Relaxed point defects in Sr3La2Co4FeO15 (R3m)

Each is one defect in a periodic cell, named by the atoms that it adds and removes. Nearby atoms may have rearranged, and its site needn't be the most stable one. Unless it was free, the lattice is the bulk crystal's, which may come from another functional.

One O vacancy (Co12Fe3La6O44Sr9, net moment 36.3 μB), relaxed in r2SCAN:
74
Lattice="0 9.3484 0 8.096 -4.6742 0 0 3.1161 -10.9803" pbc="T T T"
O 6.731 5.41 -10.952
O 4.061 0.808 -10.904
Co 5.421 -0.009 -9.86
Co 2.697 4.669 -9.934
Co 0.018 9.333 -9.896
Sr 0.081 6.221 -8.908
O 6.729 -0.824 -8.793
Sr 2.693 1.559 -8.834
O 1.4 3.942 -8.815
O 3.986 3.881 -8.798
O 2.755 6.149 -8.798
Sr 5.421 6.203 -8.826
O 1.37 8.617 -8.841
O 0.026 10.837 -8.801
O 6.909 3.814 -8.657
O 4.101 8.566 -8.738
O 5.545 1.499 -8.621
Co 8.093 -1.522 -7.782
Co 5.37 3.118 -7.797
Co 2.723 7.775 -7.772
O 1.425 2.403 -6.673
La 2.709 4.68 -6.659
La 0.112 9.465 -6.661
La 5.343 -0.128 -6.579
O 8.029 0.118 -6.633
O 5.525 4.541 -6.558
O 4.125 6.903 -6.641
O 6.775 6.929 -6.561
O 1.346 7.005 -6.647
O 2.725 9.382 -6.553
O 4.175 2.232 -6.504
Co 2.726 1.575 -5.511
Co 0.033 6.224 -5.494
Co 5.429 6.18 -5.507
O 6.607 0.911 -4.629
O 7.955 3.186 -4.645
O 5.36 -1.532 -4.477
O 1.267 0.871 -4.488
O 2.674 3.149 -4.483
O 4.01 5.479 -4.469
Sr 0.012 3.126 -4.442
Sr 5.356 3.137 -4.363
Sr 2.716 7.766 -4.439
O 3.917 0.753 -4.255
O 1.321 5.464 -4.255
O 6.664 5.511 -4.262
Co 8.095 4.659 -3.367
Co 5.399 0.003 -3.347
Co 2.717 4.657 -3.325
O 1.391 8.511 -2.386
O 6.82 -0.764 -2.345
O 4.102 3.872 -2.29
O 4.151 -0.845 -2.185
O 0.059 1.486 -2.197
La 2.68 1.54 -2.23
O 5.471 1.499 -2.219
O 1.43 3.838 -2.212
O 6.846 3.819 -2.213
La 0.018 6.22 -2.182
O 2.792 6.165 -2.182
La 5.404 6.234 -2.208
Fe 0.013 3.094 -1.123
Fe 5.417 3.107 -1.089
Fe 2.735 7.768 -1.102
O 6.693 -2.334 -0.064
O 2.654 0.053 -0.117
O 8.082 0.055 -0.087
O 3.998 2.302 -0.088
O 5.381 4.734 -0.064
O 1.275 7.011 -0.12
Sr 5.409 -0.012 -0.022
O 1.368 2.341 -0.018
Sr 2.727 4.667 -0.003
Sr 0.006 9.33 -0.011
